Relaxed structures from a DFT study of these cases:
- solid Co(C15H21Si) (C15H21Si has SMILES CC1=C(C)C(C[Si](C)(C)c2ccc[cH-]2)=C1C); molecular crystal, 4 formula units per primitive cell
- gaseous Co(C15H21Si) (C15H21Si has SMILES CC1=C(C)C(C[Si](C)(C)c2ccc[cH-]2)=C1C); 4 formula units per primitive cell

They can include metastable forms, forms that only their symmetry keeps from distorting, and reference structures, such as a clean host or a free molecule. Many lattices were held, and may come from another functional.

The crystal (Co(C15H21Si)), relaxed in rev-vdW-DF2 with the lattice free:
{"group": "P-1", "cell": {"a": 7.996, "b": 8.881, "c": 20.642, "alpha": 87.52, "beta": 86.27, "gamma": 77.25}, "sites": [["C", "2i", 0.0016, 0.765, 0.9237], ["C", "2i", 0.0099, 0.0224, 0.5863], ["C", "2i", 0.0158, 0.8948, 0.3545], ["C", "2i", 0.0681, 0.7362, 0.0524], ["C", "2i", 0.0682, 0.6665, 0.7186], ["C", "2i", 0.0955, 0.7718, 0.982], ["C", "2i", 0.1102, 0.8562, 0.8867], ["C", "2i", 0.1242, 0.0606, 0.4153], ["C", "2i", 0.1275, 0.9098, 0.8169], ["C", "2i", 0.1565, 0.288, 0.0894], ["C", "2i", 0.1608, 0.6671, 0.2262], ["C", "2i", 0.1675, 0.9244, 0.3185], ["C", "2i", 0.1883, 0.4835, 0.4067], ["C", "2i", 0.2042, 0.862, 0.9451], ["C", "2i", 0.2325, 0.0288, 0.357], ["C", "2i", 0.2543, 0.4669, 0.8546], ["C", "2i", 0.2865, 0.6608, 0.5445], ["C", "2i", 0.2915, 0.6003, 0.4162], ["C", "2i", 0.3327, 0.6727, 0.4739], ["C", "2i", 0.334, 0.5825, 0.8219], ["C", "2i", 0.3355, 0.9449, 0.9634], ["C", "2i", 0.3409, 0.4141, 0.9129], ["C", "2i", 0.3917, 0.8957, 0.1875], ["C", "2i", 0.3962, 0.1889, 0.5502], ["C", "2i", 0.3991, 0.7961, 0.7059], ["C", "2i", 0.4225, 0.6632, 0.3769], ["C", "2i", 0.4633, 0.7351, 0.435], ["C", "2i", 0.4726, 0.5974, 0.8609], ["C", "2i", 0.4767, 0.4948, 0.9167], ["C", "2i", 0.4808, 0.668, 0.3062], ["Co", "2i", 0.2311, 0.8273, 0.4066], ["Co", "2i", 0.2422, 0.6516, 0.9119], ["H", "2i", 0.0024, 0.9704, 0.7989], ["H", "2i", 0.0116, 0.6339, 0.0604], ["H", "2i", 0.0121, 0.7513, 0.6812], ["H", "2i", 0.0194, 0.1656, 0.9231], ["H", "2i", 0.0377, 0.3567, 0.2483], ["H", "2i", 0.0547, 0.7391, 0.1998], ["H", "2i", 0.0622, 0.1831, 0.6599], ["H", "2i", 0.0702, 0.5038, 0.4389], ["H", "2i", 0.104, 0.6049, 0.2661], ["H", "2i", 0.1137, 0.02, 0.5494], ["H", "2i", 0.1301, 0.5579, 0.6947], ["H", "2i", 0.1382, 0.1378, 0.4531], ["H", "2i", 0.1427, 0.4298, 0.8387], ["H", "2i", 0.1505, 0.4839, 0.3564], ["H", "2i", 0.1516, 0.6518, 0.5535], ["H", "2i", 0.1532, 0.3234, 0.1401], ["H", "2i", 0.172, 0.3872, 0.0574], ["H", "2i", 0.1901, 0.7138, 0.0768], ["H", "2i", 0.211, 0.9943, 0.8129], ["H", "2i", 0.2364, 0.5812, 0.1927], ["H", "2i", 0.2624, 0.3656, 0.4182], ["H", "2i", 0.2728, 0.1951, 0.0814], ["H", "2i", 0.2743, 0.059, 0.9832], ["H", "2i", 0.2753, 0.2756, 0.5431], ["H", "2i", 0.2886, 0.9643, 0.1585], ["H", "2i", 0.3018, 0.7635, 0.5696], ["H", "2i", 0.3108, 0.3264, 0.9475], ["H", "2i", 0.344, 0.901, 0.6771], ["H", "2i", 0.3474, 0.0733, 0.3449], ["H", "2i", 0.3682, 0.5584, 0.5676], ["H", "2i", 0.3696, 0.1087, 0.5899], ["H", "2i", 0.4074, 0.2768, 0.6993], ["H", "2i", 0.4147, 0.8789, 0.0013], ["H", "2i", 0.4215, 0.9643, 0.9214], ["H", "2i", 0.4282, 0.1229, 0.5053], ["H", "2i", 0.4313, 0.5217, 0.0456], ["H", "2i", 0.4435, 0.322, 0.1492], ["H", "2i", 0.4568, 0.7041, 0.6718], ["H", "2i", 0.4661, 0.9752, 0.2049], ["H", "2i", 0.4748, 0.4483, 0.7138], ["H", "2i", 0.4779, 0.8133, 0.1552], ["H", "2i", 0.4967, 0.1792, 0.2666], ["Si", "2i", 0.2302, 0.7383, 0.7634], ["Si", "2i", 0.3003, 0.7898, 0.2573]]}

A free molecule (15 C, 1 Co, 21 H and 1 Si atoms), relaxed in rev-vdW-DF2:
38
pbc="F F F"
H -1.681 -3.71 1.878
H -2.033 -2.208 2.768
H -0.427 -2.962 2.897
H -3.443 -1.322 -0.631
H -2.878 0.363 -0.68
H -3.319 -0.382 0.876
H 2.05 -2.876 1.274
H 2.511 -2.139 -0.279
H 1.604 -3.67 -0.256
H 1.946 2.09 -3.544
H 2.946 1.634 -2.145
H 2.22 3.256 -2.223
H -0.835 3.64 -1.789
H -1.9 2.235 -1.556
H -1.148 2.524 -3.141
H -0.458 -0.434 -2.81
H 1.209 -0.724 -2.298
H -0.619 1.244 3.406
H 1.884 0.218 3.176
H -1.32 2.284 1.013
H 2.725 0.626 0.638
C -1.254 -2.743 2.203
C -2.835 -0.569 -0.096
C 1.712 -2.689 0.243
C 2.046 2.192 -2.452
C -0.981 2.581 -2.054
C 0.245 -0.296 -1.968
C -0.002 1.254 2.51
C 1.317 0.709 2.388
C -0.361 1.825 1.246
C 1.768 0.949 1.047
C -0.783 -1.938 1.045
C -1.437 -1.041 0.085
C 0.434 -1.931 0.225
C -0.216 -1.031 -0.737
C 0.727 1.633 0.312
Si 0.518 1.56 -1.555
Co 0.068 -0.154 0.985
